Relaxed structures from a DFT study of these cases:
- bis(2,4-dimethylpentadienyl)ruthenium adsorbed on amorphous TiO2 with 4.1 OH per nm²
- the reaction O-H* + Ru(dmpd)2 → O-Ru(dmpd)* + Hdmpd (Ru(dmpd)2 = bis(2,4-dimethylpentadienyl)ruthenium) on amorphous TiO2 with 4.1 OH per nm²

They can include metastable forms and reference structures, such as a clean host or a free molecule. Learned potentials proposed many of the starting structures, and made any amorphous part.

A slab (C14H28O75RuTi36), relaxed in r2SCAN+rVV10 with the first 47 atoms held:
154
Lattice="13 0 0 -6.5 11.2583 0 0 0 35" pbc="T T F"
O 7.145 3.862 6
O -3.152 5.491 6.403
O 4.19 3.112 6.476
O 3.922 0.177 6.751
Ti 8.773 4.061 6.781
O -2.293 8.465 6.923
O 9.6 2.466 7.042
Ti 5.65 3.967 7.07
Ti -2.344 6.75 7.476
Ti 3.905 1.723 7.724
O 5.365 5.664 7.66
Ti -2.189 10.043 7.885
O -0.652 6.258 7.987
Ti 9.406 1.253 8.396
O 8.118 4.448 8.43
O 4.618 8.38 8.356
O 4.009 11.092 8.418
O 5.609 2.754 8.466
O 7.615 0.843 8.588
O 2.293 1.978 8.579
O -0.467 9.516 8.633
O -3.709 9.711 8.83
Ti 5.281 6.845 9.042
O 4.681 0.531 9.054
O -3.212 6.684 9.059
O 7.301 7.459 9.077
O 1.489 4.777 9.332
O 6.505 10.214 9.358
Ti 4.756 9.804 9.48
Ti 6.247 1.338 9.596
Ti 8.244 5.801 9.605
Ti 0.102 5.889 9.558
Ti -5.104 9.102 9.731
O 9.808 2.031 9.946
O 3.756 6.204 9.909
Ti 1.299 1.832 10.098
Ti 0.307 9.35 10.187
O 2.165 9.78 10.227
O -0.526 1.768 10.281
O 6.402 5.481 10.282
O 0.693 7.411 10.531
Ti 2.87 4.807 10.566
O -1.097 5.112 10.661
O 4.293 3.589 10.766
O 5.373 8.192 10.752
O -0.17 11.157 10.923
O 1.778 0.325 10.963
O 6.783 2.573 11.068
Ti 10.99 1.425 11.196
O 8.899 5.046 11.158
O 1.807 3.084 11.338
O -1.381 8.983 11.291
O 4.392 10.723 11.278
Ti 5.809 4.257 11.444
O -4.402 8.741 11.431
Ti -2.455 4.956 11.836
Ti 2.662 10.127 11.958
O 10.692 3.06 12.143
O 1.964 5.51 12.106
O 8.764 0.716 12.158
Ti 1.509 7.297 12.298
Ti -2.849 8.578 12.324
O 4.684 5.583 12.368
Ti 5.074 7.498 12.359
O 3.127 8.128 12.358
O 0.933 9.351 12.425
O -2.437 6.77 12.53
Ti -0.753 10.416 12.636
Ti 2.149 0.099 12.737
Ti 7.45 1.841 12.675
O -2.707 10.601 12.73
O 6.803 6.977 12.988
O 11.919 1.198 13.07
Ti 1.874 3.421 13.207
O 6.341 3.892 13.315
O 6.244 0.754 13.465
O 5.465 8.972 13.455
O 2.157 1.668 13.575
O -5.59 10.35 13.617
O -2.212 4.751 13.786
O 0.477 6.886 13.834
Ti -1.458 3.003 13.872
O 0.261 3.681 13.946
H 0.205 5.959 13.934
Ti 5.411 10.804 13.884
Ti 7.324 8.358 13.999
O -1.138 9.205 14.018
O 3.494 10.493 14.006
O 8.382 2.593 14.123
O -3.767 8.193 14.061
O 3.259 4.03 14.237
Ti 4.787 4.958 14.193
Ti -2.913 6.442 14.432
O 4.382 6.693 14.667
H 7.088 0.334 14.986
Ti 7.507 4.156 15.047
O 8.542 5.606 15.017
Ti -0.34 8.278 15.337
O 1.478 8.805 15.307
O 10.78 2.414 15.372
O -1.621 6.853 15.537
O 7.859 0.309 15.583
Ti 2.715 10.02 15.621
O 5.76 11.151 15.619
O 5.894 4.672 15.679
O 6.754 8.095 15.682
Ti 9.06 1.852 15.789
H -3.198 10.529 15.754
H 3.785 1.015 15.851
H 0.763 2.08 16.122
Ti 5.038 7.574 16.138
H 6.477 10.698 16.093
C 3.221 0.201 16.3
O 8.171 3.185 16.532
O 4 8.996 16.452
H 2.331 2.684 16.637
H -3.387 8.956 16.65
O 9.827 0.344 16.819
H 10.8 0.32 16.83
O -0.707 9.1 16.849
C 1.524 2.002 16.904
H 5.316 2.277 16.89
C 2.024 0.585 16.966
H -1.396 9.564 17.38
H 5.419 5.657 17.469
O 5.041 6.537 17.618
H 6.155 0.217 17.677
C -3.546 9.051 17.715
H 1.072 2.325 17.843
C -5.204 10.916 17.785
C 5.094 2.61 17.904
H 4.258 3.31 17.867
H 5.983 3.147 18.248
C -4.759 9.634 18.207
H 0.433 0.062 18.313
H -3.211 8.175 18.264
Ru -3.099 11.06 18.453
C 5.546 0.214 18.575
C 4.839 1.438 18.807
H 6.82 8.169 18.806
C 7.452 8.931 19.274
H -0.493 10.93 19.388
C 3.809 1.558 19.773
H 3.27 2.502 19.784
H 6.806 9.605 19.837
H 8.112 8.407 19.965
C 3.231 0.49 20.524
C -2.7 10.447 20.522
H -1.64 10.296 20.654
H 1.343 1.533 20.751
H -3.31 9.669 20.97
C 1.937 0.761 21.241
H -5.158 11.11 21.319
H 2.149 1.095 22.262

A slab (C14H28O75RuTi36), relaxed in r2SCAN+rVV10 with the first 47 atoms held:
154
Lattice="13 0 0 -6.5 11.2583 0 0 0 35" pbc="T T F"
O 7.145 3.862 6
O -3.152 5.491 6.403
O 4.19 3.112 6.476
O 3.922 0.177 6.751
Ti 8.773 4.061 6.781
O -2.293 8.465 6.923
O 9.6 2.466 7.042
Ti 5.65 3.967 7.07
Ti -2.344 6.75 7.476
Ti 3.905 1.723 7.724
O 5.365 5.664 7.66
Ti -2.189 10.043 7.885
O -0.652 6.258 7.987
Ti 9.406 1.253 8.396
O 8.118 4.448 8.43
O 4.618 8.38 8.356
O 4.009 11.092 8.418
O 5.609 2.754 8.466
O 7.615 0.843 8.588
O 2.293 1.978 8.579
O -0.467 9.516 8.633
O -3.709 9.711 8.83
Ti 5.281 6.845 9.042
O 4.681 0.531 9.054
O -3.212 6.684 9.059
O 7.301 7.459 9.077
O 1.489 4.777 9.332
O 6.505 10.214 9.358
Ti 4.756 9.804 9.48
Ti 6.247 1.338 9.596
Ti 8.244 5.801 9.605
Ti 0.102 5.889 9.558
Ti -5.104 9.102 9.731
O 9.808 2.031 9.946
O 3.756 6.204 9.909
Ti 1.299 1.832 10.098
Ti 0.307 9.35 10.187
O 2.165 9.78 10.227
O -0.526 1.768 10.281
O 6.402 5.481 10.282
O 0.693 7.411 10.531
Ti 2.87 4.807 10.566
O -1.097 5.112 10.661
O 4.293 3.589 10.766
O 5.373 8.192 10.752
O -0.17 11.157 10.923
O 1.778 0.325 10.963
O 6.783 2.569 11.069
Ti 10.989 1.425 11.198
O 8.902 5.045 11.156
O 1.807 3.082 11.339
O -1.385 8.989 11.285
O 4.395 10.72 11.283
Ti 5.811 4.256 11.442
O -4.395 8.759 11.433
Ti -2.452 4.954 11.838
Ti 2.664 10.119 11.957
O 10.697 3.059 12.147
O 1.963 5.513 12.104
O 8.769 0.712 12.162
Ti 1.506 7.294 12.304
Ti -2.845 8.576 12.332
O 4.692 5.581 12.372
Ti 5.08 7.497 12.362
O 3.126 8.131 12.367
O 0.933 9.357 12.429
O -2.437 6.768 12.53
Ti -0.753 10.419 12.628
Ti 2.137 0.08 12.729
Ti 7.454 1.836 12.676
O -2.709 10.608 12.744
O 6.81 6.98 12.979
O 11.923 1.194 13.07
Ti 1.872 3.397 13.208
O 6.353 3.889 13.312
O 6.248 0.75 13.466
O 5.457 8.952 13.487
O 2.136 1.643 13.578
O -5.6 10.344 13.63
O -2.196 4.755 13.788
O 0.477 6.909 13.839
Ti -1.448 3.001 13.877
Ti 5.403 10.802 13.894
O 0.27 3.672 13.968
H 0.215 5.981 13.955
Ti 7.317 8.347 14.019
O -1.155 9.182 13.987
O 3.498 10.493 14.032
O 8.389 2.584 14.125
O -3.773 8.179 14.059
O 3.265 4.009 14.212
Ti 4.79 4.938 14.195
Ti -2.912 6.439 14.436
O 4.379 6.662 14.686
H 7.081 0.341 15.013
Ti 7.51 4.139 15.045
O 8.543 5.592 15.011
O 10.785 2.427 15.38
Ti -0.396 8.321 15.365
O 1.43 8.816 15.38
O 7.861 0.314 15.596
H 3.723 0.743 15.587
O -1.629 6.862 15.557
Ti 2.702 10.012 15.644
O 5.781 11.172 15.621
O 5.885 4.611 15.687
O 6.758 8.017 15.691
Ti 9.073 1.847 15.79
H -3.417 10.314 15.919
H -6.307 11.256 15.946
Ti 5.033 7.556 16.149
H 4.507 2.224 16.268
C 3.74 1.463 16.39
O 3.992 8.986 16.449
O 8.181 3.175 16.534
H 1.746 3.823 16.579
O 9.842 0.333 16.818
H 10.815 0.295 16.83
O -0.849 9.236 16.801
C 2.552 1.901 17.035
C -3.685 10.131 16.953
H -3.606 9.08 17.218
H -1.459 9.891 17.21
C 2.347 3.354 17.365
H 3.299 3.884 17.394
C 1.569 0.974 17.503
H 5.427 5.638 17.468
O 5.012 6.502 17.615
C -4.795 10.813 17.561
H 6.382 0.565 17.748
H 6.373 9.729 17.723
H 5.954 2.947 17.755
H 0.736 1.398 18.061
Ru 3.569 0.421 18.301
H 1.83 3.497 18.316
C 7.193 10.049 18.372
C 5.726 0.375 18.594
C 5.725 2.912 18.82
H 7.632 9.145 18.792
H 5.023 3.71 19.065
C 5.216 1.558 19.227
H 6.763 10.65 19.174
H -0.454 10.786 19.184
H 6.666 3.113 19.341
C -2.808 10.336 20.031
H -1.802 9.954 20.101
C 4.153 1.515 20.163
H -3.572 9.576 20.168
C 3.352 0.378 20.487
H 3.778 2.477 20.504
H 1.63 1.585 21.023
H -5.143 11.089 21.065
C 2.082 0.62 21.256
H 2.3 0.601 22.329

A slab (C14H28O75RuTi36), relaxed in r2SCAN+rVV10 with the first 47 atoms held:
154
Lattice="13 0 0 -6.5 11.2583 0 0 0 35" pbc="T T F"
O 7.145 3.862 6
O -3.152 5.491 6.403
O 4.19 3.112 6.476
O 3.922 0.177 6.751
Ti 8.773 4.061 6.781
O -2.293 8.465 6.923
O 9.6 2.466 7.042
Ti 5.65 3.967 7.07
Ti -2.344 6.75 7.476
Ti 3.905 1.723 7.724
O 5.365 5.664 7.66
Ti -2.189 10.043 7.885
O -0.652 6.258 7.987
Ti 9.406 1.253 8.396
O 8.118 4.448 8.43
O 4.618 8.38 8.356
O 4.009 11.092 8.418
O 5.609 2.754 8.466
O 7.615 0.843 8.588
O 2.293 1.978 8.579
O -0.467 9.516 8.633
O -3.709 9.711 8.83
Ti 5.281 6.845 9.042
O 4.681 0.531 9.054
O -3.212 6.684 9.059
O 7.301 7.459 9.077
O 1.489 4.777 9.332
O 6.505 10.214 9.358
Ti 4.756 9.804 9.48
Ti 6.247 1.338 9.596
Ti 8.244 5.801 9.605
Ti 0.102 5.889 9.558
Ti -5.104 9.102 9.731
O 9.808 2.031 9.946
O 3.756 6.204 9.909
Ti 1.299 1.832 10.098
Ti 0.307 9.35 10.187
O 2.165 9.78 10.227
O -0.526 1.768 10.281
O 6.402 5.481 10.282
O 0.693 7.411 10.531
Ti 2.87 4.807 10.566
O -1.097 5.112 10.661
O 4.293 3.589 10.766
O 5.373 8.192 10.752
O -0.17 11.157 10.923
O 1.778 0.325 10.963
O 6.782 2.574 11.069
Ti 10.988 1.422 11.201
O 8.901 5.042 11.156
O 1.808 3.081 11.339
O -1.381 8.985 11.283
O 4.391 10.719 11.278
Ti 5.806 4.263 11.448
O -4.38 8.748 11.423
Ti -2.454 4.951 11.838
Ti 2.667 10.124 11.961
O 10.695 3.057 12.145
O 1.957 5.511 12.104
O 8.773 0.72 12.155
Ti 1.504 7.293 12.299
Ti -2.838 8.574 12.337
O 4.684 5.586 12.377
Ti 5.074 7.503 12.366
O 3.12 8.125 12.36
O 0.931 9.357 12.434
O -2.439 6.764 12.535
Ti -0.754 10.422 12.617
Ti 2.138 0.08 12.722
Ti 7.463 1.847 12.671
O -2.705 10.614 12.733
O 6.807 6.984 12.971
O 11.894 1.19 13.092
Ti 1.854 3.401 13.205
O 6.341 3.893 13.319
O 6.256 0.752 13.45
O 5.43 8.936 13.525
O 2.115 1.643 13.583
O -5.628 10.324 13.552
O -2.233 4.744 13.792
O 0.474 6.893 13.843
Ti -1.47 2.992 13.884
O 0.242 3.682 13.941
Ti 5.415 10.801 13.936
H 0.221 5.962 13.954
Ti 7.308 8.348 14.013
O -1.172 9.169 13.973
O 3.475 10.479 14.02
O 8.385 2.596 14.128
O -3.782 8.179 14.06
O 3.247 4.002 14.22
Ti 4.773 4.938 14.204
Ti -2.939 6.43 14.433
O 4.37 6.659 14.699
H 7.091 0.362 14.957
O 8.516 5.597 15.021
Ti 7.486 4.138 15.059
Ti -0.392 8.284 15.322
O 10.776 2.425 15.402
O 1.393 8.822 15.398
H 3.785 1.6 15.518
O -1.647 6.857 15.547
H -4.438 11.207 15.482
H 4.968 0.309 15.63
O 7.85 0.324 15.567
Ti 2.686 10.024 15.63
O 5.804 11.149 15.624
O 5.86 4.607 15.696
O 6.769 8.029 15.697
Ti 9.055 1.851 15.797
Ti 5.033 7.586 16.14
H 0.065 0.005 16.249
C 4.348 0.985 16.223
H 2.05 2.797 16.192
O 3.974 9.002 16.438
O 8.155 3.172 16.543
C -4.25 10.836 16.484
H -4.486 9.785 16.592
O 9.787 0.32 16.828
H 5.009 1.622 16.814
H 0.334 2.709 16.769
O -0.86 9.168 16.83
H 10.753 0.283 16.916
C 1.379 2.6 17.022
C 3.435 0.144 17.069
H -1.758 9.273 17.164
H 5.397 5.67 17.477
H 3.811 3.52 17.563
O 5.009 6.548 17.615
H -0.89 1.71 17.679
Ru 1.669 0.779 18.201
C 1.877 2.961 18.302
H -4.863 9.299 18.313
C -0.469 1.044 18.421
C 3.174 3.71 18.428
H 2.978 4.786 18.445
C -2.755 11.253 18.444
H 11.907 0.178 18.633
H 4.622 0.531 18.797
C -4.819 10.035 19.101
H 3.721 3.453 19.336
C -3.612 10.699 19.443
C 1.22 2.539 19.497
C 0.173 1.586 19.587
H -5.486 9.817 19.93
H 1.705 2.806 20.432
H 12.556 0.006 20.909
C -0.192 1.066 20.949
C -3.243 10.928 20.883
H 3.806 0.602 21.028
H -2.609 10.106 21.23
H 11.916 1.591 21.304
H -4.132 10.936 21.513
H 0.601 1.216 21.682

A slab (C14H28O75RuTi36), relaxed in r2SCAN+rVV10 with the first 47 atoms held:
154
Lattice="13 0 0 -6.5 11.2583 0 0 0 35" pbc="T T F"
O 7.145 3.862 6
O -3.152 5.491 6.403
O 4.19 3.112 6.476
O 3.922 0.177 6.751
Ti 8.773 4.061 6.781
O -2.293 8.465 6.923
O 9.6 2.466 7.042
Ti 5.65 3.967 7.07
Ti -2.344 6.75 7.476
Ti 3.905 1.723 7.724
O 5.365 5.664 7.66
Ti -2.189 10.043 7.885
O -0.652 6.258 7.987
Ti 9.406 1.253 8.396
O 8.118 4.448 8.43
O 4.618 8.38 8.356
O 4.009 11.092 8.418
O 5.609 2.754 8.466
O 7.615 0.843 8.588
O 2.293 1.978 8.579
O -0.467 9.516 8.633
O -3.709 9.711 8.83
Ti 5.281 6.845 9.042
O 4.681 0.531 9.054
O -3.212 6.684 9.059
O 7.301 7.459 9.077
O 1.489 4.777 9.332
O 6.505 10.214 9.358
Ti 4.756 9.804 9.48
Ti 6.247 1.338 9.596
Ti 8.244 5.801 9.605
Ti 0.102 5.889 9.558
Ti -5.104 9.102 9.731
O 9.808 2.031 9.946
O 3.756 6.204 9.909
Ti 1.299 1.832 10.098
Ti 0.307 9.35 10.187
O 2.165 9.78 10.227
O -0.526 1.768 10.281
O 6.402 5.481 10.282
O 0.693 7.411 10.531
Ti 2.87 4.807 10.566
O -1.097 5.112 10.661
O 4.293 3.589 10.766
O 5.373 8.192 10.752
O -0.17 11.157 10.923
O 1.778 0.325 10.963
O 6.781 2.571 11.081
O 8.887 5.02 11.149
Ti 10.988 1.42 11.193
O 1.808 3.081 11.343
O -1.394 8.992 11.254
O 4.389 10.721 11.275
Ti 5.805 4.26 11.446
O -4.392 8.776 11.434
Ti -2.465 4.943 11.821
Ti 2.665 10.121 11.954
O 10.709 3.051 12.131
O 1.954 5.518 12.098
O 8.775 0.72 12.162
Ti 1.504 7.298 12.31
Ti -2.825 8.584 12.327
O 4.678 5.591 12.365
Ti 5.068 7.504 12.359
O 3.123 8.131 12.361
O 0.936 9.35 12.418
O -2.472 6.762 12.5
Ti -0.746 10.402 12.635
Ti 2.146 0.086 12.732
Ti 7.462 1.837 12.678
O -2.699 10.623 12.745
O 6.789 6.995 13.002
O 11.904 1.186 13.096
Ti 1.859 3.397 13.211
O 6.315 3.903 13.325
O 5.447 8.994 13.45
O 6.264 0.732 13.474
O 2.139 1.648 13.593
O -5.594 10.35 13.631
O -2.273 4.735 13.77
Ti -1.464 3.012 13.871
O 0.244 3.696 13.94
O 0.547 6.916 13.902
O -1.17 9.073 13.89
Ti 5.402 10.806 13.922
H 0.28 5.988 14.013
Ti 7.309 8.377 14.015
O 3.473 10.49 14.027
O 8.383 2.63 14.116
O -3.799 8.189 14.053
O 3.236 4.032 14.223
Ti 4.764 4.955 14.193
Ti -2.978 6.434 14.389
O 4.37 6.701 14.661
H 7.1 0.42 14.941
O 8.475 5.632 15.016
Ti 7.466 4.165 15.054
O 10.797 2.432 15.385
Ti -0.436 8.277 15.372
O 1.297 8.993 15.362
O -1.667 6.825 15.469
O 7.859 0.403 15.558
Ti 2.665 10.08 15.637
O 5.844 4.648 15.691
O 6.697 8.178 15.708
O 5.766 11.094 15.68
Ti 9.068 1.905 15.791
Ti 4.988 7.588 16.137
H 6.271 10.394 16.122
O 8.164 3.223 16.538
O 3.888 8.967 16.462
O -1.309 9.447 16.521
H -1.548 10.402 16.527
H 10.792 0.345 16.83
O 9.819 0.375 16.815
H 3.995 1.459 16.799
H 1.326 6.996 16.922
H -0.203 6.08 17.281
H 2.142 0.228 17.462
C 4.631 0.927 17.499
H 5.353 5.651 17.453
H 0.493 10.894 17.518
H 5.655 1.267 17.598
O 4.987 6.537 17.6
C 0.436 6.912 17.55
H -1.968 6.283 17.712
H -3.904 9.797 17.782
C -3.829 10.825 18.148
H -3.338 7.321 18.283
C -2.383 11.219 18.289
C -2.287 7.062 18.384
Ru -0.717 8.634 18.359
C 0.68 10.33 18.419
H 2.685 7.946 18.639
H 1.731 10.203 18.663
C 0.712 7.155 18.94
H -4.331 10.856 19.119
C -1.638 10.438 19.282
C 2.128 7.38 19.385
H 2.634 6.416 19.487
C -0.224 10.386 19.513
C -1.737 7.217 19.676
C -0.329 7.181 19.92
H -2.243 10.208 20.158
H 2.187 7.896 20.343
H -3.508 8.117 20.49
C -2.63 7.569 20.834
H -0.013 7.411 20.935
C 0.282 10.307 20.927
H 1.239 9.79 20.986
H 6.935 0.066 21.301
H -2.986 6.646 21.301
H -2.123 8.158 21.599
H -0.431 9.819 21.593

A slab (C14H28O75RuTi36), relaxed in r2SCAN+rVV10 with the first 47 atoms held:
154
Lattice="13 0 0 -6.5 11.2583 0 0 0 35" pbc="T T F"
O 7.145 3.862 6
O -3.152 5.491 6.403
O 4.19 3.112 6.476
O 3.922 0.177 6.751
Ti 8.773 4.061 6.781
O -2.293 8.465 6.923
O 9.6 2.466 7.042
Ti 5.65 3.967 7.07
Ti -2.344 6.75 7.476
Ti 3.905 1.723 7.724
O 5.365 5.664 7.66
Ti -2.189 10.043 7.885
O -0.652 6.258 7.987
Ti 9.406 1.253 8.396
O 8.118 4.448 8.43
O 4.618 8.38 8.356
O 4.009 11.092 8.418
O 5.609 2.754 8.466
O 7.615 0.843 8.588
O 2.293 1.978 8.579
O -0.467 9.516 8.633
O -3.709 9.711 8.83
Ti 5.281 6.845 9.042
O 4.681 0.531 9.054
O -3.212 6.684 9.059
O 7.301 7.459 9.077
O 1.489 4.777 9.332
O 6.505 10.214 9.358
Ti 4.756 9.804 9.48
Ti 6.247 1.338 9.596
Ti 8.244 5.801 9.605
Ti 0.102 5.889 9.558
Ti -5.104 9.102 9.731
O 9.808 2.031 9.946
O 3.756 6.204 9.909
Ti 1.299 1.832 10.098
Ti 0.307 9.35 10.187
O 2.165 9.78 10.227
O -0.526 1.768 10.281
O 6.402 5.481 10.282
O 0.693 7.411 10.531
Ti 2.87 4.807 10.566
O -1.097 5.112 10.661
O 4.293 3.589 10.766
O 5.373 8.192 10.752
O -0.17 11.157 10.923
O 1.778 0.325 10.963
O 6.785 2.576 11.065
Ti 10.989 1.425 11.196
O 8.901 5.048 11.158
O 1.806 3.085 11.338
O -1.372 8.979 11.312
O 4.394 10.723 11.277
Ti 5.809 4.257 11.443
O -4.417 8.728 11.43
Ti -2.452 4.954 11.837
Ti 2.663 10.127 11.959
O 10.691 3.059 12.146
O 1.965 5.51 12.107
O 8.768 0.715 12.158
Ti 1.512 7.299 12.298
Ti -2.866 8.571 12.313
O 4.686 5.586 12.367
Ti 5.078 7.499 12.36
O 3.132 8.128 12.357
O 0.938 9.349 12.427
O -2.433 6.77 12.528
Ti -0.751 10.409 12.649
Ti 2.155 0.101 12.738
Ti 7.451 1.842 12.67
O -2.71 10.577 12.738
O 6.808 6.974 12.989
O 11.925 1.199 13.067
Ti 1.881 3.424 13.208
O 6.343 3.896 13.314
O 6.238 0.765 13.455
O 5.477 8.973 13.455
O 2.175 1.67 13.572
O -5.582 10.353 13.617
O -2.194 4.756 13.786
O 0.476 6.895 13.833
Ti -1.453 3.001 13.872
H 0.195 5.97 13.929
Ti 5.42 10.807 13.884
O 0.269 3.672 13.951
Ti 7.33 8.357 13.997
O 3.507 10.492 14.004
O 8.383 2.596 14.118
O -3.754 8.198 14.053
O -1.086 9.269 14.09
O 3.263 4.035 14.241
Ti 4.791 4.962 14.193
Ti -2.9 6.444 14.432
O 4.386 6.699 14.666
H 7.094 0.323 14.975
Ti 7.511 4.158 15.043
O 8.554 5.604 15.014
O 1.516 8.785 15.315
O 10.779 2.415 15.369
Ti -0.306 8.277 15.366
O -1.614 6.866 15.535
O 7.868 0.299 15.567
Ti 2.735 10.017 15.622
O 5.771 11.162 15.616
O 5.901 4.681 15.677
O 6.767 8.088 15.68
H -3.176 10.582 15.724
Ti 9.058 1.85 15.783
H 3.782 1.071 15.854
H 0.766 2.096 16.148
Ti 5.05 7.572 16.139
H 6.491 10.714 16.092
C 3.232 0.241 16.289
O 8.167 3.18 16.528
O 4.029 9.004 16.454
H -3.349 8.992 16.583
H 2.321 2.706 16.696
O 9.83 0.347 16.818
H 10.802 0.329 16.835
C 1.519 2.007 16.937
H 5.25 2.361 16.906
O -0.633 9.052 16.915
C 2.035 0.596 16.97
H -1.338 9.534 17.409
H 5.417 5.653 17.473
H 6.16 0.28 17.611
O 5.045 6.537 17.62
C -3.501 9.059 17.652
C -5.177 10.903 17.778
H 1.053 2.302 17.879
C 5.072 2.653 17.941
H 4.237 3.355 17.968
H -3.151 8.173 18.176
C -4.713 9.618 18.17
H 0.46 0.029 18.318
H 5.977 3.174 18.268
Ru -3.064 11.056 18.431
C 5.572 0.242 18.524
H 6.887 8.126 18.75
C 4.851 1.447 18.808
C 7.516 8.884 19.228
H -0.438 10.944 19.31
C 3.84 1.52 19.797
H 6.869 9.538 19.813
H 3.289 2.456 19.851
H -4.812 8.351 19.901
C 3.292 0.42 20.523
C -2.617 10.388 20.472
H -1.553 10.25 20.579
H 1.394 1.427 20.822
H -3.206 9.585 20.906
C 2.008 0.646 21.274
H -5.073 10.985 21.331
H 2.235 0.948 22.301

A slab (C14H28O75RuTi36), relaxed in r2SCAN+rVV10 with the first 47 atoms held:
154
Lattice="13 0 0 -6.5 11.2583 0 0 0 35" pbc="T T F"
O 7.145 3.862 6
O -3.152 5.491 6.403
O 4.19 3.112 6.476
O 3.922 0.177 6.751
Ti 8.773 4.061 6.781
O -2.293 8.465 6.923
O 9.6 2.466 7.042
Ti 5.65 3.967 7.07
Ti -2.344 6.75 7.476
Ti 3.905 1.723 7.724
O 5.365 5.664 7.66
Ti -2.189 10.043 7.885
O -0.652 6.258 7.987
Ti 9.406 1.253 8.396
O 8.118 4.448 8.43
O 4.618 8.38 8.356
O 4.009 11.092 8.418
O 5.609 2.754 8.466
O 7.615 0.843 8.588
O 2.293 1.978 8.579
O -0.467 9.516 8.633
O -3.709 9.711 8.83
Ti 5.281 6.845 9.042
O 4.681 0.531 9.054
O -3.212 6.684 9.059
O 7.301 7.459 9.077
O 1.489 4.777 9.332
O 6.505 10.214 9.358
Ti 4.756 9.804 9.48
Ti 6.247 1.338 9.596
Ti 8.244 5.801 9.605
Ti 0.102 5.889 9.558
Ti -5.104 9.102 9.731
O 9.808 2.031 9.946
O 3.756 6.204 9.909
Ti 1.299 1.832 10.098
Ti 0.307 9.35 10.187
O 2.165 9.78 10.227
O -0.526 1.768 10.281
O 6.402 5.481 10.282
O 0.693 7.411 10.531
Ti 2.87 4.807 10.566
O -1.097 5.112 10.661
O 4.293 3.589 10.766
O 5.373 8.192 10.752
O -0.17 11.157 10.923
O 1.778 0.325 10.963
O 6.782 2.575 11.069
Ti 10.988 1.423 11.201
O 8.902 5.043 11.156
O 1.807 3.081 11.338
O -1.38 8.984 11.284
O 4.391 10.719 11.278
Ti 5.805 4.263 11.448
O -4.381 8.745 11.422
Ti -2.454 4.951 11.838
Ti 2.667 10.126 11.961
O 10.695 3.057 12.146
O 1.957 5.51 12.105
O 8.772 0.72 12.156
Ti 1.504 7.294 12.299
Ti -2.84 8.573 12.335
O 4.684 5.585 12.377
Ti 5.074 7.503 12.367
O 3.12 8.124 12.36
O 0.932 9.356 12.434
O -2.438 6.764 12.535
Ti -0.754 10.421 12.619
Ti 2.14 0.082 12.722
Ti 7.461 1.848 12.672
O -2.705 10.61 12.732
O 6.807 6.983 12.971
O 11.896 1.191 13.091
Ti 1.856 3.404 13.206
O 6.34 3.892 13.319
O 6.254 0.753 13.449
O 5.432 8.936 13.524
O -5.627 10.326 13.549
O 2.123 1.647 13.58
O -2.229 4.745 13.792
O 0.474 6.894 13.845
Ti -1.468 2.993 13.885
O 0.246 3.679 13.947
Ti 5.417 10.802 13.935
H 0.221 5.963 13.955
Ti 7.308 8.348 14.012
O -1.165 9.177 13.982
O 3.477 10.48 14.019
O 8.385 2.597 14.128
O -3.781 8.18 14.058
O 3.247 4.005 14.224
Ti 4.774 4.94 14.205
Ti -2.937 6.43 14.432
O 4.371 6.662 14.698
H 7.092 0.359 14.957
O 8.518 5.595 15.019
Ti 7.486 4.139 15.059
Ti -0.386 8.282 15.325
O 10.775 2.427 15.402
O 1.399 8.822 15.396
H 2.073 0.034 15.458
O -1.647 6.859 15.547
H 4.98 0.34 15.632
O 7.851 0.323 15.566
H 3.821 1.655 15.575
Ti 2.69 10.025 15.629
O 5.804 11.152 15.623
O 5.861 4.611 15.696
O 6.772 8.028 15.696
Ti 9.054 1.852 15.797
Ti 5.035 7.586 16.141
H 0.066 0.01 16.246
C 4.37 1 16.254
H 2.082 2.839 16.264
O 3.979 9.004 16.438
C -4.249 10.873 16.442
O 8.152 3.172 16.544
H -4.494 9.82 16.504
O 9.79 0.323 16.825
H 0.363 2.746 16.833
O -0.847 9.158 16.842
H 10.756 0.288 16.908
H 5.041 1.597 16.874
C 3.44 0.139 17.059
C 1.406 2.618 17.085
H -1.743 9.245 17.185
H 5.4 5.673 17.48
O 5.012 6.551 17.618
H -0.878 1.727 17.7
H 3.849 3.485 17.671
Ru 1.67 0.751 18.2
H -4.898 9.265 18.198
C -0.464 1.033 18.421
C 1.903 2.927 18.379
C -2.765 11.187 18.429
C 3.207 3.658 18.537
H 11.902 0.167 18.603
H 3.024 4.736 18.585
H 4.617 0.436 18.812
C -4.854 9.972 19.013
H 3.744 3.365 19.441
C -3.64 10.605 19.396
C 0.178 1.528 19.607
C 1.235 2.471 19.556
H -5.533 9.73 19.826
H 1.718 2.701 20.503
C -3.281 10.764 20.848
C -0.199 0.962 20.948
H 6.051 11.161 20.869
H 3.773 0.426 21.039
H -2.657 9.922 21.162
H 11.905 1.472 21.314
H -4.176 10.752 21.469
H 0.588 1.087 21.692
